Relaxed structures from a DFT study of Br on O's site at the inversion domain boundary of the type IDB* on (10-10) in ZnO (P63mc)

They can include metastable forms and reference structures, such as a clean host or a free molecule. Learned potentials proposed many of the starting structures, and made any amorphous part.

A guest at one site (BrO143Zn144, charge +1), relaxed in r2SCAN:
288
Lattice="9.7068 0 0 0 10.4233 0 0 0 33.7427" pbc="T T T"
Zn 0 5.17 0.845
Zn 3.235 5.17 0.845
Zn 6.471 5.171 0.836
O 6.471 8.405 0.844
Zn 0.005 10.381 0.826
Zn 3.23 10.381 0.826
Zn 6.471 10.38 0.791
O 0.004 3.194 0.865
O 3.231 3.194 0.865
O 6.471 3.197 0.86
O 3.237 8.404 0.854
O 9.704 8.404 0.854
O 4.862 0.593 1.739
O 8.079 0.593 1.739
O 1.617 0.579 1.782
Zn 1.617 2.555 1.782
Zn 4.852 2.57 1.775
Zn 8.09 2.57 1.775
O 1.617 5.792 1.796
O 4.856 5.79 1.793
O 8.086 5.79 1.793
Zn 1.617 7.768 1.755
Zn 4.858 7.763 1.754
Zn 8.083 7.763 1.754
Zn 1.617 5.122 3.636
Zn 4.87 5.141 3.64
Zn 8.072 5.141 3.64
O 1.617 8.398 3.644
O 4.863 8.396 3.641
O 8.079 8.396 3.641
Zn 1.618 10.374 3.632
Zn 4.895 10.371 3.562
Zn 8.047 10.371 3.562
O 1.617 3.149 3.678
O 4.85 3.166 3.67
O 8.092 3.166 3.67
O 3.275 0.571 4.526
O 9.667 0.571 4.526
Zn 3.238 7.716 4.499
Zn 9.703 7.716 4.499
O 6.471 0.564 4.587
Zn 6.471 2.546 4.583
Zn 0 2.559 4.616
Zn 3.235 2.559 4.616
O 3.237 5.759 4.569
O 6.471 5.779 4.609
O 9.705 5.759 4.569
Zn 6.471 7.751 4.568
Zn 3.604 10.198 6.236
Zn 9.338 10.198 6.237
O 3.27 8.289 6.411
O 9.671 8.289 6.411
O 6.471 8.416 6.442
O 3.241 3.243 6.48
O 6.471 3.173 6.464
O 9.701 3.243 6.481
Zn 6.471 5.15 6.479
Zn 3.285 5.241 6.45
Zn 9.657 5.241 6.45
Zn 6.471 10.397 6.467
O 4.886 0.579 7.41
O 8.056 0.579 7.41
Zn 4.846 2.619 7.391
Zn 8.096 2.619 7.392
O 1.618 5.691 7.422
O 4.877 5.768 7.428
O 8.064 5.768 7.428
Zn 1.617 7.775 7.352
Zn 4.891 7.775 7.392
Zn 8.05 7.775 7.392
Br 1.618 0.45 7.46
Zn 1.618 3.104 7.526
O 1.618 7.881 9.318
O 4.849 7.907 9.348
O 8.093 7.907 9.348
Zn 4.846 0.64 9.393
Zn 8.095 0.64 9.393
O 4.845 2.665 9.356
O 8.097 2.665 9.356
O 1.617 2.809 9.447
Zn 1.618 5.87 9.412
Zn 4.865 5.875 9.402
Zn 8.077 5.875 9.402
Zn 1.618 0.89 9.881
O 6.471 0.056 10.296
Zn 3.306 3.344 10.346
Zn 6.471 3.269 10.275
Zn 9.635 3.344 10.346
O 3.247 5.302 10.312
O 6.471 5.25 10.301
O 9.695 5.302 10.312
Zn 0.015 8.504 10.266
Zn 3.22 8.504 10.266
Zn 6.471 8.499 10.281
O 3.267 0.069 10.388
O 9.675 0.07 10.388
O 0.002 7.898 12.143
O 3.233 7.897 12.143
O 6.471 7.869 12.142
Zn 6.471 0.69 12.179
O 3.24 2.665 12.18
O 6.471 2.665 12.15
O 9.702 2.665 12.18
Zn 3.237 5.927 12.2
Zn 6.471 5.896 12.181
Zn 9.705 5.928 12.2
Zn 3.279 0.691 12.286
Zn 9.663 0.691 12.286
O 4.889 0.043 13.138
O 8.053 0.043 13.138
O 1.618 0.066 13.116
Zn 1.618 3.302 13.117
Zn 4.868 3.295 13.12
Zn 8.075 3.295 13.12
O 1.618 5.276 13.094
O 4.853 5.269 13.096
O 8.089 5.269 13.096
Zn 1.618 8.509 13.101
Zn 4.86 8.49 13.099
Zn 8.082 8.49 13.099
Zn 1.618 0.683 15.005
Zn 4.866 0.678 15.012
Zn 8.076 0.678 15.012
O 1.618 2.659 14.966
O 4.857 2.654 14.968
O 8.086 2.654 14.968
Zn 1.618 5.894 14.981
Zn 4.855 5.889 14.982
Zn 8.088 5.889 14.982
O 1.618 7.87 14.953
O 4.854 7.864 14.956
O 8.089 7.864 14.956
O 3.237 0.044 15.902
O 6.471 0.037 15.926
O 9.705 0.044 15.902
Zn 3.237 3.282 15.91
Zn 6.471 3.282 15.918
Zn 9.706 3.282 15.91
O 0.001 5.258 15.892
O 3.235 5.258 15.892
O 6.471 5.256 15.895
Zn 3.237 8.49 15.901
Zn 6.471 8.485 15.905
Zn 9.706 8.49 15.901
Zn 0 0.668 17.781
Zn 3.236 0.668 17.781
Zn 6.471 0.668 17.797
O 0 2.645 17.762
O 3.236 2.645 17.762
O 6.471 2.645 17.769
Zn 0 5.88 17.772
Zn 3.236 5.88 17.772
Zn 6.471 5.879 17.776
O 0 7.857 17.756
O 3.236 7.857 17.756
O 6.471 7.854 17.761
O 1.618 0.036 18.694
O 4.85 0.035 18.7
O 8.093 0.035 18.7
Zn 1.618 3.273 18.7
Zn 4.852 3.273 18.704
Zn 8.091 3.273 18.704
O 1.618 5.249 18.689
O 4.852 5.249 18.69
O 8.091 5.249 18.69
Zn 1.618 8.483 18.696
Zn 4.853 8.482 18.698
Zn 8.09 8.482 18.698
Zn 1.618 0.662 20.568
Zn 4.852 0.663 20.573
Zn 8.091 0.663 20.573
O 1.618 2.64 20.558
O 4.853 2.64 20.561
O 8.09 2.64 20.561
Zn 1.618 5.874 20.564
Zn 4.853 5.874 20.566
Zn 8.09 5.874 20.566
O 1.618 7.851 20.554
O 4.853 7.851 20.557
O 8.09 7.851 20.557
O 0.002 0.033 21.488
O 3.234 0.033 21.488
O 6.472 0.033 21.488
Zn 0.001 3.273 21.486
Zn 3.235 3.273 21.486
Zn 6.472 3.273 21.487
O 0.001 5.246 21.485
O 3.235 5.246 21.485
O 6.472 5.246 21.485
Zn 0.001 8.483 21.483
Zn 3.235 8.483 21.483
Zn 6.472 8.483 21.483
O 0 7.845 23.348
O 3.236 7.845 23.348
O 6.472 7.845 23.348
Zn 0.001 0.656 23.365
Zn 3.236 0.656 23.365
Zn 6.472 0.656 23.365
O 0 2.634 23.351
O 3.236 2.634 23.351
O 6.472 2.634 23.351
Zn 0 5.867 23.364
Zn 3.236 5.867 23.364
Zn 6.472 5.867 23.364
O 1.618 0.05 24.267
O 4.854 0.05 24.267
O 8.09 0.05 24.267
Zn 1.618 3.236 24.259
Zn 4.854 3.235 24.259
Zn 8.089 3.235 24.259
O 1.618 5.263 24.268
O 4.854 5.263 24.269
O 8.089 5.263 24.269
Zn 1.618 8.446 24.255
Zn 4.854 8.446 24.255
Zn 8.089 8.446 24.255
Zn 1.618 0.016 26.23
Zn 4.854 0.016 26.231
Zn 8.089 0.016 26.231
O 1.618 3.201 26.226
O 4.854 3.201 26.226
O 8.089 3.201 26.226
Zn 1.618 5.228 26.233
Zn 4.854 5.228 26.234
Zn 8.089 5.228 26.234
O 1.618 8.411 26.222
O 4.853 8.412 26.223
O 8.089 8.412 26.223
O 0.001 0.618 27.139
O 3.235 0.618 27.139
O 6.471 0.618 27.14
Zn 0 2.596 27.127
Zn 3.236 2.596 27.127
Zn 6.471 2.596 27.128
O 0 5.828 27.144
O 3.236 5.828 27.144
O 6.471 5.828 27.145
Zn 0 7.806 27.123
Zn 3.235 7.806 27.123
Zn 6.471 7.807 27.124
O 0.001 3.215 29.009
O 3.235 3.215 29.009
O 6.471 3.215 29.01
Zn 0.001 5.187 29.006
Zn 3.235 5.187 29.006
Zn 6.471 5.187 29.006
O 0.001 8.426 29.005
O 3.234 8.426 29.005
O 6.471 8.427 29.006
Zn 0.002 10.399 28.998
Zn 3.234 10.399 28.998
Zn 6.471 10.4 29.001
O 1.618 0.609 29.929
O 4.851 0.609 29.924
O 8.091 0.609 29.924
Zn 1.618 2.586 29.927
Zn 4.852 2.586 29.926
Zn 8.09 2.586 29.926
O 1.618 5.819 29.939
O 4.853 5.819 29.936
O 8.089 5.819 29.936
Zn 1.618 7.795 29.922
Zn 4.852 7.796 29.919
Zn 8.09 7.796 29.919
O 1.617 3.208 31.806
O 4.851 3.208 31.806
O 8.091 3.208 31.806
Zn 1.618 5.183 31.794
Zn 4.851 5.183 31.79
Zn 8.091 5.183 31.79
O 1.617 8.419 31.802
O 4.851 8.42 31.798
O 8.091 8.42 31.798
Zn 1.618 10.395 31.781
Zn 4.847 10.396 31.776
Zn 8.095 10.396 31.776
O 0.002 0.599 32.722
O 3.233 0.599 32.722
O 6.471 0.604 32.698
Zn 0.001 2.576 32.724
Zn 3.234 2.576 32.723
Zn 6.471 2.579 32.718
O 0 5.809 32.737
O 3.235 5.809 32.737
O 6.471 5.809 32.73
Zn -0.001 7.785 32.713
Zn 3.236 7.785 32.713
Zn 6.471 7.783 32.703

A guest at one site (BrO143Zn144, charge +1), relaxed in r2SCAN:
288
Lattice="9.7068 0 0 0 10.4233 0 0 0 33.7427" pbc="T T T"
O 0 3.221 0.836
O 3.265 3.235 0.815
O 6.441 3.235 0.815
Zn 0 5.202 0.834
Zn 3.246 5.212 0.835
Zn 6.46 5.212 0.835
Zn 0 10.408 0.842
Zn 3.243 10.41 0.835
Zn 6.464 10.41 0.835
O 0 8.434 0.862
O 3.24 8.437 0.852
O 6.467 8.437 0.852
Zn 1.654 2.597 1.68
Zn 8.052 2.597 1.68
O 1.62 0.622 1.786
O 4.853 0.614 1.798
O 8.086 0.622 1.786
Zn 4.853 2.591 1.766
O 1.62 5.82 1.779
O 4.853 5.834 1.799
O 8.086 5.82 1.779
Zn 1.625 7.793 1.757
Zn 4.853 7.811 1.78
Zn 8.082 7.793 1.757
O 1.647 3.221 3.577
O 4.853 3.219 3.646
O 8.059 3.221 3.577
Zn 1.612 5.211 3.641
Zn 8.095 5.211 3.641
O 1.652 8.426 3.64
O 8.054 8.426 3.64
Zn 1.669 10.385 3.627
Zn 8.037 10.385 3.627
Zn 4.853 5.197 3.651
O 4.853 8.432 3.663
Zn 4.853 10.408 3.653
Zn 0 2.412 4.137
O 0 5.914 4.541
Zn 0 7.906 4.524
O 0 0.527 4.57
O 3.238 0.625 4.609
O 6.468 0.625 4.609
Zn 3.237 2.597 4.559
Zn 6.469 2.597 4.559
O 3.229 5.803 4.6
O 6.478 5.803 4.6
Zn 3.247 7.777 4.584
Zn 6.46 7.777 4.584
O 3.27 3.239 6.443
O 6.436 3.239 6.443
Zn 0 0.001 6.486
Br 0 3.281 6.474
Zn 3.223 5.234 6.484
Zn 6.484 5.234 6.484
Zn 0 5.787 6.471
O 0 8.413 6.469
O 3.268 8.433 6.452
O 6.438 8.433 6.452
Zn 3.28 10.395 6.462
Zn 6.426 10.395 6.462
O 4.853 0.634 7.414
Zn 4.853 2.663 7.409
O 4.853 5.775 7.41
O 1.661 5.928 7.415
O 8.046 5.928 7.415
Zn 4.853 7.799 7.4
Zn 1.667 7.976 7.449
Zn 8.04 7.976 7.449
O 1.647 0.486 7.455
O 8.059 0.486 7.455
Zn 1.984 2.444 7.587
Zn 7.722 2.444 7.587
Zn 4.853 0.644 9.395
O 4.853 2.681 9.368
Zn 4.853 5.82 9.388
Zn 1.622 5.882 9.39
Zn 8.084 5.882 9.39
O 4.853 7.848 9.359
O 1.624 7.915 9.396
O 8.082 7.915 9.396
Zn 1.617 0.528 9.461
Zn 8.089 0.528 9.461
O 1.654 2.576 9.459
O 8.052 2.576 9.459
O 3.269 0.013 10.324
O 6.438 0.013 10.324
Zn 0 3.245 10.284
O 0 5.229 10.26
O 3.225 5.239 10.293
O 6.481 5.239 10.293
Zn 0 8.444 10.345
Zn 3.267 8.458 10.322
Zn 6.44 8.458 10.322
Zn 3.256 3.267 10.362
Zn 6.45 3.267 10.362
O 0 10.42 10.352
Zn 3.244 0.649 12.208
Zn 6.463 0.649 12.208
Zn 0 0.669 12.223
O 0 2.639 12.158
O 3.246 2.623 12.2
O 6.46 2.623 12.199
Zn 0 5.838 12.17
Zn 3.235 5.865 12.188
Zn 6.471 5.865 12.188
O 0 7.812 12.188
O 3.239 7.836 12.177
O 6.467 7.836 12.177
O 1.62 0.014 13.105
O 4.853 0.012 13.12
O 8.086 0.014 13.105
Zn 1.614 3.249 13.118
Zn 8.092 3.249 13.118
Zn 4.853 3.257 13.149
O 1.617 5.225 13.089
O 4.853 5.231 13.095
O 8.089 5.225 13.089
Zn 1.618 8.46 13.117
Zn 4.853 8.461 13.127
Zn 8.088 8.46 13.117
Zn 1.619 0.641 14.988
Zn 4.853 0.642 14.997
Zn 8.087 0.641 14.988
O 1.615 2.617 14.969
O 4.853 2.617 14.991
O 8.09 2.617 14.969
Zn 1.616 5.854 14.972
Zn 4.853 5.854 14.982
Zn 8.09 5.854 14.972
O 1.618 7.829 14.969
O 4.853 7.828 14.977
O 8.088 7.829 14.969
O 0 0.01 15.898
O 3.233 0.01 15.904
O 6.473 0.01 15.904
Zn 0 3.248 15.911
Zn 3.229 3.248 15.916
Zn 6.477 3.248 15.916
O 0 5.224 15.889
O 3.232 5.224 15.891
O 6.474 5.224 15.891
Zn 0 8.457 15.908
Zn 3.234 8.457 15.913
Zn 6.472 8.457 15.913
Zn 0 0.641 17.773
Zn 3.234 0.642 17.778
Zn 6.472 0.642 17.778
O 0 2.618 17.765
O 3.233 2.618 17.77
O 6.473 2.618 17.77
Zn 0 5.854 17.766
Zn 3.234 5.853 17.768
Zn 6.472 5.853 17.768
O 0 7.83 17.764
O 3.235 7.829 17.767
O 6.471 7.829 17.767
O 1.616 0.013 18.694
O 4.853 0.013 18.694
O 8.09 0.013 18.694
Zn 1.615 3.251 18.701
Zn 4.853 3.25 18.699
Zn 8.091 3.251 18.701
O 1.616 5.226 18.688
O 4.853 5.226 18.687
O 8.09 5.226 18.688
Zn 1.616 8.461 18.699
Zn 4.853 8.461 18.7
Zn 8.09 8.461 18.699
Zn 1.617 0.648 20.565
Zn 4.853 0.648 20.565
Zn 8.089 0.648 20.565
O 1.617 2.624 20.561
O 4.853 2.625 20.56
O 8.089 2.624 20.561
Zn 1.617 5.86 20.56
Zn 4.853 5.859 20.559
Zn 8.089 5.86 20.56
O 1.617 7.836 20.561
O 4.853 7.836 20.561
O 8.089 7.836 20.561
O 0 0.022 21.486
O 3.235 0.022 21.486
O 6.471 0.022 21.486
Zn 0 3.262 21.483
Zn 3.235 3.262 21.481
Zn 6.471 3.262 21.481
O 0 5.235 21.482
O 3.235 5.235 21.482
O 6.471 5.235 21.482
Zn 0 8.473 21.483
Zn 3.235 8.473 21.483
Zn 6.471 8.473 21.483
O 0 2.63 23.35
O 3.235 2.631 23.349
O 6.471 2.631 23.349
Zn 0 0.652 23.36
Zn 3.235 0.652 23.36
Zn 6.471 0.652 23.36
Zn 0 5.865 23.356
Zn 3.235 5.865 23.356
Zn 6.471 5.865 23.356
O 0 7.843 23.351
O 3.235 7.843 23.351
O 6.471 7.843 23.351
O 1.617 0.051 24.266
O 4.853 0.051 24.266
O 8.089 0.051 24.266
Zn 1.617 3.237 24.251
Zn 4.853 3.237 24.251
Zn 8.089 3.237 24.251
O 1.617 5.264 24.262
O 4.853 5.263 24.262
O 8.089 5.264 24.262
Zn 1.617 8.447 24.255
Zn 4.853 8.447 24.255
Zn 8.089 8.447 24.255
Zn 1.617 0.023 26.229
Zn 4.853 0.023 26.229
Zn 8.09 0.023 26.229
O 1.616 3.209 26.22
O 4.853 3.209 26.22
O 8.09 3.209 26.22
Zn 1.617 5.237 26.225
Zn 4.853 5.237 26.225
Zn 8.09 5.237 26.225
O 1.617 8.42 26.225
O 4.853 8.42 26.225
O 8.09 8.42 26.225
O 0 0.626 27.142
O 3.235 0.626 27.139
O 6.472 0.626 27.139
Zn 0 2.605 27.119
Zn 3.234 2.604 27.115
Zn 6.472 2.604 27.115
O 0 5.838 27.139
O 3.235 5.838 27.136
O 6.472 5.838 27.136
Zn 0 7.816 27.125
Zn 3.235 7.816 27.123
Zn 6.472 7.816 27.123
O 0 3.23 29.001
O 3.232 3.23 28.995
O 6.474 3.23 28.995
Zn 0 5.203 29
Zn 3.234 5.203 28.997
Zn 6.472 5.203 28.997
O 0 8.441 29.008
O 3.234 8.441 29.005
O 6.473 8.441 29.005
Zn 0 10.413 29.002
Zn 3.234 10.413 28.999
Zn 6.473 10.413 28.999
O 1.618 0.624 29.934
O 4.853 0.624 29.928
O 8.089 0.624 29.934
Zn 1.618 2.601 29.911
Zn 4.853 2.6 29.897
Zn 8.089 2.601 29.911
O 1.618 5.836 29.931
O 4.853 5.838 29.924
O 8.089 5.836 29.931
Zn 1.617 7.813 29.923
Zn 4.853 7.814 29.917
Zn 8.089 7.813 29.923
O 1.619 3.23 31.791
O 4.853 3.235 31.77
O 8.088 3.23 31.791
Zn 1.619 5.207 31.786
Zn 4.853 5.21 31.779
Zn 8.088 5.207 31.786
O 1.617 8.441 31.803
O 4.853 8.442 31.796
O 8.09 8.441 31.803
Zn 1.618 10.416 31.788
Zn 4.853 10.416 31.781
Zn 8.089 10.416 31.788
O 0 0.62 32.734
O 3.237 0.622 32.729
O 6.469 0.622 32.729
Zn 0 2.595 32.692
Zn 3.246 2.598 32.683
Zn 6.461 2.598 32.683
O 0 5.834 32.727
O 3.238 5.837 32.725
O 6.469 5.837 32.725
Zn 0 7.811 32.717
Zn 3.238 7.813 32.712
Zn 6.469 7.813 32.712

A guest at one site (BrO143Zn144, charge +1), relaxed in r2SCAN:
288
Lattice="9.7068 0 0 0 10.4233 0 0 0 33.7427" pbc="T T T"
O 3.241 3.184 0.85
O 6.466 3.184 0.85
Zn 0 5.143 0.831
Zn 3.251 5.158 0.833
Zn 6.457 5.158 0.833
O 3.244 8.409 0.849
O 6.464 8.409 0.849
Zn 0 10.393 0.83
Zn 3.276 10.382 0.763
Zn 6.432 10.382 0.763
O 0 3.168 0.868
O 0 8.418 0.852
O 1.658 0.584 1.731
O 8.05 0.584 1.731
Zn 1.618 7.745 1.722
Zn 8.089 7.745 1.721
O 4.854 0.575 1.785
Zn 1.628 2.574 1.787
Zn 4.854 2.56 1.778
Zn 8.079 2.574 1.787
O 1.62 5.786 1.761
O 4.854 5.789 1.805
O 8.087 5.786 1.761
Zn 4.854 7.764 1.777
Zn 1.956 10.207 3.448
Zn 7.752 10.207 3.448
O 1.659 3.276 3.639
O 8.048 3.276 3.639
Zn 1.668 5.271 3.638
Zn 8.04 5.271 3.638
O 1.645 8.306 3.643
O 8.062 8.306 3.643
O 4.854 3.166 3.66
Zn 4.854 5.14 3.66
O 4.854 8.409 3.653
Zn 4.854 10.387 3.651
O 3.268 0.585 4.615
O 6.44 0.585 4.615
Zn 3.228 2.571 4.595
Zn 6.479 2.571 4.595
Zn 0 3.115 4.61
O 0 5.764 4.622
O 3.265 5.783 4.634
O 6.442 5.783 4.634
Zn 3.277 7.74 4.623
Zn 6.43 7.74 4.623
Zn 0 7.773 4.611
Br 0 0.617 4.668
O 3.226 3.175 6.471
O 6.481 3.175 6.471
O 0 3.283 6.538
Zn 3.251 5.155 6.514
Zn 6.456 5.155 6.514
O 0 8.323 6.522
O 3.241 8.427 6.463
O 6.466 8.427 6.463
Zn 3.234 10.406 6.513
Zn 6.473 10.406 6.512
Zn 0 5.276 6.576
Zn 0 10.2 7.029
O 4.854 0.576 7.416
Zn 1.613 2.618 7.427
Zn 4.854 2.601 7.398
Zn 8.094 2.618 7.427
O 1.654 5.778 7.441
O 4.854 5.796 7.415
O 8.053 5.778 7.441
Zn 1.676 7.781 7.419
Zn 4.854 7.829 7.405
Zn 8.031 7.782 7.419
O 1.659 0.574 7.51
O 8.049 0.574 7.51
Zn 4.854 0.64 9.396
O 1.621 2.695 9.383
O 4.854 2.668 9.356
O 8.087 2.694 9.383
Zn 1.627 5.853 9.426
Zn 4.854 5.859 9.395
Zn 8.081 5.853 9.426
O 1.622 7.885 9.371
O 4.854 7.887 9.357
O 8.086 7.885 9.371
Zn 1.655 0.689 9.499
Zn 8.053 0.689 9.499
O 0.001 0.047 10.3
O 3.263 0.036 10.336
O 6.445 0.036 10.336
Zn 0.001 3.291 10.308
Zn 3.253 3.283 10.301
Zn 6.455 3.283 10.301
O 0.001 5.266 10.306
O 3.247 5.258 10.309
O 6.461 5.258 10.309
Zn 0.001 8.485 10.294
Zn 3.242 8.483 10.3
Zn 6.466 8.483 10.3
Zn 0 0.675 12.198
Zn 3.248 0.68 12.213
Zn 6.459 0.68 12.213
O 0 2.648 12.161
O 3.239 2.652 12.161
O 6.468 2.652 12.161
Zn 0 5.896 12.193
Zn 3.24 5.889 12.192
Zn 6.468 5.889 12.192
O 0 7.869 12.157
O 3.238 7.861 12.162
O 6.47 7.861 12.162
O 1.619 0.042 13.097
O 4.854 0.036 13.122
O 8.089 0.042 13.097
Zn 1.619 3.276 13.102
Zn 4.854 3.278 13.11
Zn 8.088 3.276 13.102
O 1.618 5.253 13.093
O 4.854 5.252 13.102
O 8.09 5.253 13.093
Zn 1.62 8.488 13.101
Zn 4.854 8.484 13.108
Zn 8.087 8.488 13.101
Zn 1.617 0.667 14.977
Zn 4.853 0.668 14.994
Zn 8.089 0.667 14.977
O 1.618 2.643 14.957
O 4.853 2.644 14.964
O 8.089 2.643 14.957
Zn 1.618 5.879 14.972
Zn 4.853 5.878 14.979
Zn 8.089 5.879 14.972
O 1.618 7.855 14.957
O 4.853 7.853 14.964
O 8.089 7.855 14.957
O 0 0.035 15.89
O 3.231 0.034 15.896
O 6.475 0.034 15.896
Zn 0 3.271 15.896
Zn 3.234 3.271 15.9
Zn 6.473 3.271 15.9
O 0 5.247 15.888
O 3.234 5.247 15.891
O 6.473 5.247 15.891
Zn 0 8.482 15.896
Zn 3.234 8.481 15.899
Zn 6.473 8.481 15.899
Zn -0.001 0.663 17.763
Zn 3.234 0.664 17.768
Zn 6.472 0.664 17.768
O -0.001 2.64 17.755
O 3.235 2.64 17.758
O 6.471 2.64 17.758
Zn -0.001 5.875 17.761
Zn 3.234 5.875 17.764
Zn 6.471 5.875 17.764
O -0.001 7.851 17.754
O 3.234 7.851 17.757
O 6.471 7.851 17.757
O 1.616 0.033 18.686
O 4.853 0.034 18.686
O 8.09 0.033 18.686
Zn 1.616 3.27 18.689
Zn 4.853 3.27 18.689
Zn 8.089 3.27 18.689
O 1.616 5.246 18.685
O 4.853 5.246 18.685
O 8.089 5.246 18.685
Zn 1.616 8.481 18.688
Zn 4.853 8.481 18.688
Zn 8.089 8.481 18.688
Zn 1.617 0.665 20.555
Zn 4.853 0.665 20.555
Zn 8.088 0.665 20.555
O 1.617 2.642 20.552
O 4.853 2.642 20.552
O 8.088 2.642 20.552
Zn 1.617 5.876 20.554
Zn 4.853 5.876 20.554
Zn 8.088 5.876 20.554
O 1.617 7.853 20.552
O 4.853 7.853 20.552
O 8.088 7.853 20.552
O -0.001 0.037 21.478
O 3.235 0.038 21.478
O 6.47 0.038 21.478
Zn -0.001 3.277 21.473
Zn 3.235 3.277 21.473
Zn 6.47 3.277 21.473
O -0.001 5.249 21.479
O 3.235 5.249 21.479
O 6.47 5.249 21.479
Zn -0.001 8.488 21.472
Zn 3.235 8.488 21.472
Zn 6.47 8.488 21.472
Zn -0.001 0.665 23.349
Zn 3.235 0.664 23.35
Zn 6.47 0.664 23.35
O -0.001 2.643 23.343
O 3.235 2.643 23.343
O 6.47 2.643 23.343
O -0.001 7.853 23.342
O 3.235 7.853 23.342
O 6.47 7.853 23.342
Zn -0.001 5.875 23.351
Zn 3.235 5.875 23.351
Zn 6.47 5.875 23.351
Zn 1.617 3.246 24.245
Zn 4.853 3.246 24.246
Zn 8.088 3.246 24.245
Zn 1.617 8.456 24.243
Zn 4.853 8.457 24.244
Zn 8.088 8.456 24.243
O 1.617 0.059 24.256
O 4.853 0.06 24.257
O 8.088 0.059 24.256
O 1.617 5.273 24.261
O 4.853 5.273 24.262
O 8.088 5.273 24.261
Zn 1.615 0.028 26.215
Zn 4.853 0.028 26.217
Zn 8.09 0.028 26.215
O 1.616 3.212 26.217
O 4.853 3.212 26.218
O 8.089 3.212 26.217
Zn 1.616 5.239 26.221
Zn 4.853 5.239 26.222
Zn 8.089 5.239 26.221
O 1.616 8.422 26.216
O 4.853 8.423 26.217
O 8.09 8.422 26.216
O -0.001 0.627 27.131
O 3.233 0.627 27.127
O 6.473 0.627 27.127
Zn -0.001 2.606 27.115
Zn 3.234 2.606 27.112
Zn 6.472 2.606 27.112
O -0.001 5.837 27.14
O 3.234 5.838 27.137
O 6.471 5.838 27.137
Zn -0.001 7.816 27.114
Zn 3.234 7.816 27.111
Zn 6.471 7.816 27.111
O 0 3.221 29.002
O 3.232 3.221 29
O 6.474 3.221 29
Zn 0 5.193 28.996
Zn 3.233 5.193 28.993
Zn 6.473 5.193 28.993
O 0 8.431 29.003
O 3.233 8.432 28.999
O 6.473 8.432 29
Zn 0 10.404 28.985
Zn 3.229 10.405 28.98
Zn 6.477 10.405 28.98
O 1.615 0.612 29.921
O 4.853 0.616 29.897
O 8.091 0.612 29.921
Zn 1.616 2.59 29.915
Zn 4.853 2.592 29.905
Zn 8.09 2.59 29.915
O 1.617 5.823 29.934
O 4.853 5.823 29.925
O 8.089 5.823 29.934
Zn 1.618 7.799 29.913
Zn 4.853 7.798 29.903
Zn 8.089 7.799 29.913
Zn 4.853 10.392 31.734
O 1.614 3.209 31.8
O 4.853 3.212 31.789
O 8.093 3.209 31.8
Zn 1.617 5.185 31.784
Zn 4.853 5.186 31.774
Zn 8.09 5.185 31.784
O 1.619 8.418 31.8
O 4.853 8.418 31.79
O 8.088 8.418 31.8
Zn 1.612 10.394 31.768
Zn 8.095 10.394 31.768
O 0 0.595 32.723
O 3.245 0.605 32.682
O 6.462 0.605 32.682
Zn 0 2.572 32.714
Zn 3.237 2.583 32.703
Zn 6.469 2.583 32.703
O 0 5.808 32.734
O 3.239 5.806 32.73
O 6.468 5.806 32.73
Zn 0 7.784 32.706
Zn 3.24 7.78 32.702
Zn 6.467 7.78 32.702
